Relaxed crystal structures

Li3VS4 (Pmn21), relaxed in r2SCAN:
{"group": "Pmn2_1", "cell": {"a": 7.769, "b": 6.742, "c": 6.313}, "sites": [["Li", "2a", 0, 0.1523, 0], ["Li", "4b", 0.2457, 0.3251, 0.4937], ["V", "2a", 0, 0.8235, 0.4948], ["S", "2a", 0, 0.1245, 0.607], ["S", "2a", 0, 0.8206, 0.1552], ["S", "4b", 0.2713, 0.3256, 0.105]]}

LiSrLa2AsS3 (Pmn21), relaxed in r2SCAN:
{"group": "Pmn2_1", "cell": {"a": 8.495, "b": 5.918, "c": 8.521}, "sites": [["Sr", "2a", 0, -0.0002, 0], ["Li", "2a", 0, 0.0353, 0.5549], ["La", "4b", 0.2503, 0.4976, 0.2489], ["As", "2a", 0, 0.4998, 0], ["S", "2a", 0, 0.4846, 0.4988], ["S", "4b", 0.2628, -0.0021, 0.2366]]}

Sr3SnSe4 (Pmn21), relaxed in r2SCAN:
{"group": "Pmn2_1", "cell": {"a": 8.867, "b": 6.258, "c": 8.865}, "sites": [["Sr", "2a", 0, 0.0001, 0], ["Sn", "2a", 0, 0.0167, 0.5236], ["Sr", "4b", 0.251, 0.5016, 0.2508], ["Se", "2a", 0, 0.5, 0.0023], ["Se", "2a", 0, 0.4626, 0.5018], ["Se", "4b", 0.2677, 0.0002, 0.2347]]}

Ca3SnS4 (Pmn21), relaxed in r2SCAN:
{"group": "Pmn2_1", "cell": {"a": 8.121, "b": 5.734, "c": 8.108}, "sites": [["Ca", "2a", 0, 0, 0], ["Sn", "2a", 0, 0.0035, 0.5078], ["Ca", "4b", 0.2504, 0.5006, 0.2503], ["S", "2a", 0, 0.5, 0.001], ["S", "2a", 0, 0.4868, 0.501], ["S", "4b", 0.2579, 0.0004, 0.2432]]}

SrCa2SnS4 (Pmn21), relaxed in r2SCAN:
{"group": "Pmn2_1", "cell": {"a": 8.313, "b": 5.844, "c": 8.229}, "sites": [["Sr", "2a", 0, 0, 0], ["Sn", "2a", 0, 0.009, 0.508], ["Ca", "4b", 0.2526, 0.5015, 0.2455], ["S", "2a", 0, 0.5001, -0.0014], ["S", "2a", 0, 0.4763, 0.4962], ["S", "4b", 0.2683, 0.0007, 0.2316]]}

Sr2LaInS4 (P4/nmm), relaxed in r2SCAN:
{"group": "P4/nmm", "origin": 2, "cell": {"a": 8.447, "c": 5.994}, "sites": [["Sr", "4d", 0, 0, 0], ["La", "2b", 0.75, 0.25, 0.5], ["In", "2c", 0.25, 0.25, 0.4972], ["S", "2a", 0.75, 0.25, 0], ["S", "2c", 0.25, 0.25, 0.9736], ["S", "4e", 0, 0, 0.5]]}

Sr2CaSnS4 (Pmn21), relaxed in r2SCAN:
{"group": "Pmn2_1", "cell": {"a": 8.437, "b": 5.941, "c": 8.402}, "sites": [["Ca", "2a", 0, -0.0004, 0], ["Sn", "2a", 0, 0.0068, 0.5211], ["Sr", "4b", 0.2492, 0.5059, 0.2568], ["S", "2a", 0, 0.5, 0.0066], ["S", "2a", 0, 0.4497, 0.5079], ["S", "4b", 0.2697, 0.0051, 0.2364]]}

Ca3SnS4 (Pmn21), relaxed in r2SCAN:
{"group": "Pmn2_1", "cell": {"a": 11.495, "b": 5.746, "c": 5.759}, "sites": [["Sn", "2a", 0, 0.2565, 0.012], ["Ca", "2a", 0, 0.7466, 0.5003], ["Ca", "4b", 0.2499, 0.7495, 0.0014], ["S", "2a", 0, 0.7247, 0.0025], ["S", "2a", 0, 0.2486, 0.4741], ["S", "4b", 0.2552, 0.2503, 0.0032]]}

SrCa2SnS4 (R-3m), relaxed in r2SCAN:
{"group": "R-3m", "cell": {"a": 4.115, "c": 40.533}, "sites": [["Sr", "3a", 0, 0, 0], ["Ca", "6c", 0, 0, 0.2492], ["Sn", "3b", 0, 0, 0.5], ["S", "6c", 0, 0, 0.1237], ["S", "6c", 0, 0, 0.3777]]}

SrCa2SnS4 (P4/mmm), relaxed in r2SCAN:
{"group": "P4/mmm", "cell": {"a": 5.824, "c": 5.826}, "sites": [["Sn", "1a", 0, 0, 0], ["Sr", "1c", 0.5, 0.5, 0], ["Ca", "2e", 0, 0.5, 0.5], ["S", "1b", 0, 0, 0.5], ["S", "1d", 0.5, 0.5, 0.5], ["S", "2f", 0, 0.5, 0]]}

SrCa2SnS4 (Cm), relaxed in r2SCAN:
{"group": "Cm", "cell": {"a": 14.257, "b": 8.265, "c": 8.253, "beta": 124.99}, "sites": [["Sn", "2a", 0.0045, 0, 0.9955], ["Sn", "2a", 0.5075, 0, 0.4951], ["Ca", "2a", 0.0008, 0, 0.5054], ["Ca", "2a", 0.501, 0, 0.004], ["Sr", "4b", 0.2508, 0.2501, 0.0017], ["Ca", "4b", 0.7496, 0.2496, 0.5009], ["S", "2a", 0.2512, 0, 0.7427], ["S", "2a", 0.7514, 0, 0.2607], ["S", "2a", 0.2337, 0, 0.2432], ["S", "2a", 0.7355, 0, 0.7257], ["S", "4b", 0.9962, 0.2357, 0.7617], ["S", "4b", 0.5057, 0.2363, 0.27]]}
